Relaxed structures: amorphous Bi58Zr36Nb6 oxide

A learned potential made each cell by melting and quenching, and DFT then relaxed it at 0 K.

A cell of the glass, with its volume free (Bi22Nb2O64Zr13), relaxed in r2SCAN+rVV10:
101
Lattice="11.4734 0 0 0 11.4734 0 0 0 11.4734" pbc="T T T"
Bi 10.565 9.898 0.043
O 3.398 0.693 0.078
O 6.55 0.255 0.241
O 5.256 2.919 0.282
O 6.878 5.364 0.388
O 9.55 0.403 0.468
O 5.073 9.091 0.464
Bi 3.677 5.043 0.897
Zr 1.573 1.488 1.034
O 7.967 9.626 0.954
Zr 5.086 1.195 1.341
O 1.808 6.143 1.377
O 2.104 3.614 1.561
Zr 0.153 4.862 1.631
O 11.301 2.59 1.672
Zr 8.116 0.125 1.831
O 2.729 9.41 1.948
Zr 1.075 7.938 2.081
O 11.024 9.45 2.248
O 10.942 6.685 2.294
O 4.326 6.851 2.261
O 3.304 1.481 2.44
Bi 7.301 3.954 2.455
O 9.477 4.252 2.453
Zr 4.962 8.777 2.489
O 6.726 1.559 2.552
O 4.95 10.895 2.574
O 1.138 0.332 2.701
Bi 8.749 8.348 2.77
O 4.36 4.258 2.883
O 9.613 1.192 3.043
O 8.582 10.373 3.386
Zr 3.029 11.056 3.437
O 6.63 8.238 3.454
O 0.379 4.173 3.663
Nb 10.201 2.924 3.773
Bi 2.553 3.218 3.8
Bi 10.91 11.062 3.926
O 6.974 5.316 4.084
Bi 4.831 5.938 4.216
O 1.205 7.734 4.166
O 8.222 2.939 4.264
O 3.955 9.157 4.326
O 4.022 0.805 4.895
O 9.339 8.091 4.903
Bi 6.171 0.928 5.029
O 11.234 1.683 5
Bi 10.904 6.461 4.98
O 1.695 10.518 5.003
O 3.53 4.521 5.363
O 10.034 3.84 5.576
O 6.039 2.891 5.805
Bi 7.303 7.5 5.783
Bi 2.489 8.64 5.766
Zr 7.843 4.161 5.906
O 8.805 5.984 6.487
Bi 2.354 0.728 6.669
O 6.198 5.371 6.659
O 8.996 0.365 6.946
Zr 10.46 2.173 6.924
Zr 4.729 4.028 6.987
O 0.069 6.903 6.966
O 7.299 9.323 6.963
O 3.434 10.364 7.085
O 6.035 0.404 7.189
O 4.894 7.984 7.321
O 0.211 0.483 7.402
O 8.495 2.962 7.418
Zr 5.329 9.962 7.635
O 3.307 2.681 7.68
O 0.447 3.284 7.741
Bi 9.351 9.798 7.696
O 3.445 5.402 8.017
Bi 10.195 5.571 8.254
Bi 7.748 1.116 8.511
Zr 1.971 4.156 8.745
O 5.549 3.69 8.923
O 2.229 0.614 9
Bi 4.878 6.748 9.042
O 10.103 1.584 9.112
Bi 0.96 7.794 9.266
O 11.078 10.293 9.306
O 8.141 10.499 9.335
Nb 0.357 0.586 9.387
O 0.94 5.702 9.444
O 10.094 7.442 9.366
O 8.188 5.343 9.457
O 5.13 10.278 9.534
Bi 4.126 1.826 9.691
O 3.227 7.769 9.921
O 7.046 7.938 10.099
O 2.91 3.434 10.335
Bi 6.988 3.757 10.462
O 0.587 2.19 10.646
Zr 6.721 9.786 10.813
Bi 8.552 6.714 11.006
Bi 3.104 9.726 11.138
Bi 10.067 2.641 11.323
O 10.6 4.779 11.387
O 0.919 8.431 11.414
O 0.778 11.296 11.352

A cell of the glass, with its volume free (Bi20Nb2O61Zr13), relaxed in r2SCAN+rVV10:
96
Lattice="11.4352 0 0 0 11.4352 0 0 0 11.4352" pbc="T T T"
Zr 10.995 3.753 0.096
O 6.644 5.129 0.31
O 4.991 7.374 0.296
O 6.879 10.482 0.252
O 7.848 7.403 0.529
O 1.062 5.109 0.632
Bi 5.757 1.24 0.78
Bi 2.151 0.006 0.903
O 8.247 1.302 1.133
O 1.313 2.571 1.217
O 2.999 9.433 1.175
Bi 8.803 10.736 1.207
O 4.594 3.171 1.446
Zr 2.637 4.095 1.524
Zr 6.735 6.419 1.987
O 10.373 3.55 2.088
Bi 0.726 7.338 2.56
O 5.947 8.207 2.676
O 10.628 0.242 2.759
O 7.397 4.536 2.835
O 4.94 5.611 2.765
O 5.431 0.96 2.852
O 2.235 5.751 2.924
Bi 0.009 2.108 3.219
O 8.063 10.533 3.281
Bi 5.228 3.551 3.435
Zr 9.23 4.55 3.549
O 10.763 5.956 3.502
O 2.949 3.325 3.55
O 8.129 7.012 3.601
O 10.636 8.682 3.641
Bi 4.062 7.291 3.93
O 1.929 8.201 4.172
Zr 7.12 8.798 4.157
O 9.683 2.776 4.425
Zr 10.123 10.547 4.445
Bi 6.865 0.799 4.483
Bi 1.885 4.587 4.941
Zr 9.857 7.251 4.981
O 6.297 10.397 5.293
O 5.813 7.875 5.446
O 8.869 9.078 5.427
O 0.406 10.676 5.415
Bi 3.012 0.863 5.46
O 9.16 5.2 5.525
O 3.623 5.692 5.494
O 9.199 0.489 5.679
O 5.011 1.529 5.654
O 3.539 10.171 5.682
O 0.148 7.12 6.036
Bi 1.617 9.031 6.122
O 2.673 2.982 6.314
Zr 9.374 2.338 6.514
O 7.517 3.216 6.714
Zr 5.178 9.452 6.787
O 11.227 3.108 6.859
O 9.098 7.155 7.049
Bi 7.489 5.498 7.078
O 3.795 8.022 7.206
O 2.303 0.316 7.641
Zr 3.742 6.076 7.573
Bi 10.855 5.722 7.713
Bi 8.903 9.158 7.814
Bi 5.621 2.43 7.882
O 1.981 5.181 7.957
O 6.845 9.079 7.978
Bi 1.538 2.895 8.124
O 4.974 4.536 8.06
O 4.933 11.135 8.128
O 9.309 1.421 8.315
O 8.832 4.944 8.611
Nb 3.442 0.115 9.174
Bi 11.096 0.33 9.199
O 3.763 1.956 9.168
O 0.241 7.144 9.192
O 6.546 6.27 9.401
O 3.608 6.587 9.577
O 0.367 4.251 9.693
O 8.834 7.825 9.652
O 6.295 3.203 9.909
O 3.822 9.53 9.859
O 9.912 10.322 10.108
Zr 1.751 5.747 10.188
Zr 5.243 4.922 10.315
O 1.625 11.208 10.306
Bi 8.366 1.93 10.37
Zr 8.287 5.697 10.528
Bi 6.676 8.58 10.5
O 10.644 1.751 10.756
Bi 10.626 8.04 10.841
O 3.303 4.532 11.014
O 8.975 3.799 11.059
Nb 3.461 8.309 11.183
O 3.916 0.425 11.333
O 10.155 5.96 11.341
O 1.751 7.497 11.28

A cell of the glass, with its volume free (Bi21Nb3O65Zr13), relaxed in r2SCAN+rVV10:
102
Lattice="11.5882 0 0 0 11.5882 0 0 0 11.5882" pbc="T T T"
Bi 6.66 0.498 0.058
O 8.086 7.217 0.402
O 8.335 4.581 0.614
Zr 0.216 8.458 0.599
O 2.289 8.354 0.714
Zr 10.053 0.034 0.939
Bi 6.207 6.148 0.917
O 9.56 9.406 0.876
O 11.242 4.531 1.037
O 4.455 10.945 0.961
Bi 2.428 0.275 1.126
O 9.951 2.175 1.13
O 6.465 2.662 1.071
O 0.217 10.424 1.401
O 10.463 7.012 1.549
O 1.057 2.153 1.609
O 5.017 7.941 1.614
Nb 8.338 3.047 1.653
Zr 2.492 3.828 1.736
O 8.036 0.71 1.758
O 3.6 1.927 2.019
O 1.776 5.787 1.955
O 4.348 4.498 2.073
Zr 8.67 8.14 2.259
Bi 2.843 7.587 2.724
O 7.476 9.734 2.749
Zr 5.341 2.738 2.82
Bi 11.404 5.413 2.925
O 0.854 8.395 2.944
O 7.069 7.119 3.029
O 9.629 3.837 3.104
O 10.123 11.403 3.061
O 1.722 11.454 3.193
O 7.232 3.627 3.276
Nb 11.454 9.993 3.419
O 6.038 0.991 3.604
Zr 5.768 8.843 3.638
O 3.837 9.54 3.557
O 1.517 3.759 3.694
O 10.011 8.737 3.699
Bi 0.46 1.767 3.776
Zr 7.765 11.538 3.8
Bi 3.605 11.469 4.587
O 8.592 1.659 4.725
O 4.617 3.233 4.728
Nb 8.764 3.514 4.881
Bi 6.265 5.672 5.009
O 6.256 10.344 5.002
O 8.469 5.711 5.136
O 2.102 1.586 5.191
O 5.403 7.673 5.154
O 0.212 10.503 5.152
Zr 2.745 3.689 5.486
O 8.707 10.551 5.452
O 2.921 5.664 5.606
O 10.404 3.767 5.672
Bi 9.811 7.255 5.92
O 7.216 3.741 6.079
Bi 5.836 2.119 6.484
Zr 10.325 10.655 6.628
O 3.13 10.778 6.576
O 1.268 3.404 6.857
O 8.093 8.04 6.914
Zr 7.162 9.978 6.864
O 11.04 0.788 7.249
O 3.819 2.822 7.178
O 5.602 5.87 7.235
Bi 3.556 6.805 7.251
O 11.019 6.263 7.452
O 10.943 8.973 7.47
Bi 1.553 1.372 7.632
O 5.94 11.475 7.628
Bi 10.996 4.02 7.838
O 8.969 2.738 8.039
O 8.718 10.753 8.05
O 5.879 8.841 8.153
Bi 4.155 10.678 8.396
O 6.045 2.78 8.598
Bi 6.781 6.991 8.627
O 3.157 5.21 8.709
O 1.907 7.548 8.987
Zr 11.451 7.683 8.968
Bi 9.656 0.943 9.266
O 3.471 0.973 9.295
O 0.594 2.535 9.299
Bi 4.012 3.106 9.314
Bi 7.792 3.734 9.431
O 9.646 6.876 9.755
O 10.24 4.061 10.32
O 11.224 9.166 10.411
O 5.43 6.789 10.525
Bi 8.553 9.113 10.549
O 8.078 2.051 10.587
Bi 2.518 6.177 10.598
O 0.348 6.641 10.911
O 8.72 11.271 10.959
O 11.271 0.825 11.111
Zr 0.076 2.867 11.322
O 2.048 3.855 11.336
O 6.616 9.762 11.33
Zr 9.943 5.777 11.412
Bi 4.579 9.117 11.434

A cell of the glass, with its volume free (Bi22Nb2O64Zr13), relaxed in r2SCAN+rVV10:
101
Lattice="11.7373 0 0 0 11.7373 0 0 0 11.7373" pbc="T T T"
O 5.206 5.91 0.039
O 8.418 6.144 0.041
O 9.676 1.696 0.191
O 0.685 8.73 0.269
Bi 1.701 6.149 0.561
Zr 10.494 9.298 0.72
Bi 3.421 0.836 0.828
O 3.144 7.532 1.267
O 3.209 10.543 1.31
Bi 7.443 0.115 1.517
O 5.136 3.42 1.54
O 8.675 4.142 1.601
O 1.01 0.653 1.738
Zr 10.788 0.832 1.694
O 9.065 8.032 1.778
Nb 8.797 6.122 1.939
O 9.467 10.98 1.909
O 5.194 0.592 1.983
Bi 4.8 5.427 2.139
O 2.533 5.092 2.481
O 11.219 9.129 2.729
Bi 1.419 3.208 2.833
O 10.707 2.418 2.89
O 10.359 5.664 2.875
O 7.228 6.048 2.95
O 7.434 1.87 3.145
O 7.075 10.513 3.095
Bi 1.257 10.516 3.204
O 3.132 1.97 3.334
Zr 5.462 2.274 3.274
O 5.11 8.348 3.327
Bi 9.023 3.311 3.845
Bi 5.101 10.536 3.835
Bi 11.731 7.13 3.911
O 11.085 11.556 3.861
Bi 9.473 9.9 3.95
O 5.008 3.923 4.351
Bi 3.443 7.425 4.432
Bi 6.92 7.71 4.562
O 9.896 7.731 4.847
O 5.103 0.991 4.896
O 1.184 3.306 4.922
O 0.94 8.91 4.945
O 1.809 11.441 5.115
O 5.236 6.573 5.289
Bi 3.092 1.523 5.502
O 6.227 9.703 5.628
O 9.454 1.972 5.697
O 3.614 9.126 5.703
O 9.334 4.689 5.821
O 0.064 6.093 5.887
Bi 11.105 0.61 5.968
Zr 4.728 4.688 6.17
O 9.904 10.594 6.151
O 2.948 6.012 6.295
Zr 1.325 4.618 6.523
Zr 9.76 6.514 6.538
Zr 1.793 9.79 6.523
O 7.729 7.248 6.643
O 3.214 3.455 6.734
O 6.524 4.548 6.944
Zr 5.064 9.535 7.245
Bi 9.164 3.366 7.471
O 3.509 10.869 7.615
O 11.362 3.874 7.67
Bi 8.722 9.478 7.7
O 1.832 8.222 7.789
O 0.773 11.034 7.788
O 4.957 7.719 8.009
O 10.17 7.858 8.103
O 8.856 5.579 8.231
Zr 6.667 6.081 8.298
O 1.762 5.159 8.467
Zr 3.058 6.735 8.472
O 6.389 10.442 8.461
O 4.606 5.335 8.66
Bi 2.282 0.137 9.052
O 10.48 1.585 9.138
O 9.658 10.596 9.197
O 7.493 7.588 9.63
Bi 0.35 8.5 9.695
Bi 0.275 4.142 9.754
O 6.906 4.795 9.854
O 11.52 6.253 10.02
Zr 9.42 6.455 10.019
Nb 9.677 0.407 10.245
O 7.75 0.688 10.245
O 2.428 7.419 10.315
O 2.099 10.245 10.255
Zr 6.153 11.05 10.304
O 9.846 4.353 10.41
Bi 4.785 4.215 10.563
O 4.511 0.387 10.677
O 4.942 9.225 10.844
O 9.977 8.269 10.865
O 2.655 4.596 11.213
Bi 8.229 3.436 11.408
O 10.849 11.172 11.531
Bi 6.651 7.938 11.599
Zr 3.066 9.072 11.667
O 7.307 10.125 11.708

A cell of the glass, with its volume free (Bi20Nb2O61Zr13), relaxed in r2SCAN+rVV10:
96
Lattice="11.8206 0 0 0 11.8206 0 0 0 11.8206" pbc="T T T"
O 8.288 6.071 0.136
Bi 8.001 10.198 0.065
O 4.704 2.71 0.219
Bi 1.123 5.296 0.314
Zr 1.156 8.629 0.32
O 6.412 8.682 0.387
O 8.779 2.299 0.455
O 1.565 2.844 0.468
O 5.419 6.396 0.831
O 9.297 8.568 0.843
O 11.49 7.006 0.898
Zr 4.485 8.349 1.129
Bi 4.73 0.596 1.544
O 2.633 7.343 1.526
O 6.667 2.194 1.836
O 10.564 1.196 2.02
O 8.194 11.155 2.006
Bi 4.982 4.317 2.179
O 0.649 9.117 2.226
O 4.475 10.1 2.189
Bi 0.196 11.324 2.406
Zr 8.526 1.522 2.505
Bi 7.274 7.06 2.491
O 1.351 4.883 2.638
Bi 1.623 2.718 2.656
Bi 10.65 8.068 2.775
O 3.675 2.577 2.892
O 5.443 8.031 3.105
O 9.085 3.228 3.442
O 6.652 5.106 3.525
O 3.828 5.443 3.548
Zr 2.296 6.614 3.487
O 8.357 8.467 3.722
O 10.563 10.324 3.699
O 1.426 0.542 3.871
Zr 8.508 10.425 3.911
O 0.2 6.793 4.036
O 2.976 8.602 4.196
Nb 4.678 9.615 4.162
O 8.043 0.637 4.31
Bi 11.096 4.871 4.367
O 4.167 11.37 4.38
O 6.51 10.121 4.799
Bi 7.858 4.063 4.858
O 9.192 5.664 4.98
Bi 2.583 0.503 5.604
O 2.364 6.502 5.648
O 8.889 10.447 6.08
Zr 2.421 8.481 6.233
O 1.763 10.5 6.175
O 4.441 9.228 6.257
O 11.707 4.664 6.364
Bi 11.22 10.357 6.545
Bi 7.045 11.34 6.466
O 0.769 1.52 6.612
Bi 2.012 4.681 6.799
O 0.443 8.338 6.863
O 6.324 7.183 7.686
Bi 6.02 5.141 7.826
Bi 8.513 8.214 7.964
O 6.918 9.782 7.996
O 3.07 7.931 8.099
O 3.957 5.125 8.153
Zr 4.978 8.848 8.248
O 11.076 11.742 8.219
Nb 0.32 1.6 8.402
O 1.272 5.949 8.403
O 10.44 9.363 8.433
O 1.163 3.351 8.73
Bi 11.068 4.622 8.817
Zr 0.347 7.892 8.855
O 4.238 10.483 9.111
O 10.552 2.344 9.166
O 10.419 6.804 9.158
O 1.288 9.751 9.23
Zr 3.189 6.384 9.612
O 1.33 0.627 9.692
O 6.495 5.093 9.83
O 4.861 7.518 9.985
Zr 11.343 10.641 10.002
O 8.145 7.95 10.057
Zr 2.728 10.831 10.382
O 1.549 7.186 10.593
Bi 3.028 2.596 10.739
O 11.253 8.696 10.75
O 3.057 4.849 10.897
O 11.049 4.973 10.984
Zr 6.643 6.747 11.004
O 10.072 11.72 11.115
Zr 9.919 7.034 11.265
Bi 6.777 2.211 11.42
O 3.146 9.266 11.629
O 3.306 0.458 11.686
Bi 10.711 1.864 11.671
O 0.881 10.622 11.684
O 6.273 0.174 11.8

A cell of the glass, with its volume free (Bi22Nb2O66Zr14), relaxed in r2SCAN+rVV10:
104
Lattice="11.7489 0 0 0 11.7489 0 0 0 11.7489" pbc="T T T"
O 0.589 4.816 0.112
Zr 3.933 5.785 0.386
O 3.205 3.741 0.588
Bi 8.324 7.845 0.589
Bi 5.381 1.212 0.718
Zr 9.085 1.339 0.83
Nb 1.357 3.316 0.915
O 10.711 7.297 0.877
O 10.869 0.189 1.053
O 4.654 7.518 1.063
O 9.16 3.378 1.245
O 7.26 0.662 1.546
O 9.235 9.562 1.461
O 4.797 11.063 1.592
O 0.198 9.761 1.7
Bi 1.139 11.715 1.692
O 5.408 4.786 1.774
O 2.911 5.6 2.326
O 0.062 3.454 2.431
O 2.341 2.287 2.464
O 7.147 7.851 2.536
O 5.205 2.047 2.694
Bi 11.421 6.456 2.734
O 9.416 1.425 2.896
Zr 3.878 3.735 2.867
O 9.615 5.525 3.117
Zr 9.705 3.477 3.228
Bi 3.27 7.607 3.15
Bi 10.253 10.076 3.292
Bi 6.588 5.423 3.433
O 0.685 0.519 3.743
Bi 7.152 1.333 3.685
Bi 3.962 11.296 3.855
O 7.798 3.43 3.979
O 10.909 8.13 3.985
Zr 1.031 2.611 4.125
O 5 6.897 4.123
Nb 6.652 8.692 4.088
O 4.915 9.467 4.152
O 7.951 9.984 4.31
O 2.587 3.779 4.543
O 5.106 4.198 4.52
O 1.727 9.745 4.606
O 1.854 6.892 4.72
O 10.959 3.259 4.903
O 5.529 0.386 5.003
O 7.165 7.548 5.496
Zr 0.719 8.261 5.594
Zr 1.12 11.411 5.683
Bi 3.808 5.386 5.947
O 3.115 11.597 5.934
O 1.055 1.778 6.02
O 11.264 10.095 6.003
Bi 4.231 1.82 6.387
O 10.932 7.449 6.848
Bi 7.656 4.541 6.902
Bi 8.544 8.36 6.905
Bi 7.919 0.394 6.966
Zr 11.284 2.853 6.996
O 6.471 2.148 7.054
O 5.683 5.54 7.116
O 9.649 1.561 7.33
O 3.487 3.756 7.448
O 9.849 4.251 7.355
O 0.616 4.54 7.529
O 1.629 8.655 7.468
O 0.858 11.426 7.745
O 8.537 6.459 7.823
Zr 10.735 5.891 8.106
Bi 11.345 9.732 8.247
O 4.017 0.916 8.339
O 7.088 9.356 8.264
O 3.355 6.437 8.361
Bi 4.504 10.488 8.382
O 9.347 10.877 8.401
O 11.746 2.015 8.823
O 7.465 3.976 8.961
Bi 2.276 4.655 8.962
Bi 5.564 6.604 9.006
O 7.601 0.747 9.059
O 0.789 6.559 9.076
Bi 6.091 2.352 9.336
Zr 2.29 8.119 9.347
Zr 10.045 0.945 9.387
Bi 1.701 0.613 9.466
O 4.36 8.423 9.565
O 2.694 10.29 9.598
Zr 7.702 10.356 9.937
O 10.277 5.818 10.095
O 11.538 11.338 10.144
O 5.643 11.039 10.153
O 4.876 5.2 10.456
O 0.448 8.725 10.598
O 9.275 8.987 10.592
O 9.686 2.435 10.677
Bi 8.51 4.182 11.037
Zr 0.134 6.649 11.066
O 2.363 6.788 11.128
O 9.093 11.565 11.05
O 7.132 2.461 11.345
O 6.803 9.164 11.474
O 1.064 1.81 11.715
Bi 4.684 9.474 11.747
Zr 10.74 10.021 11.655
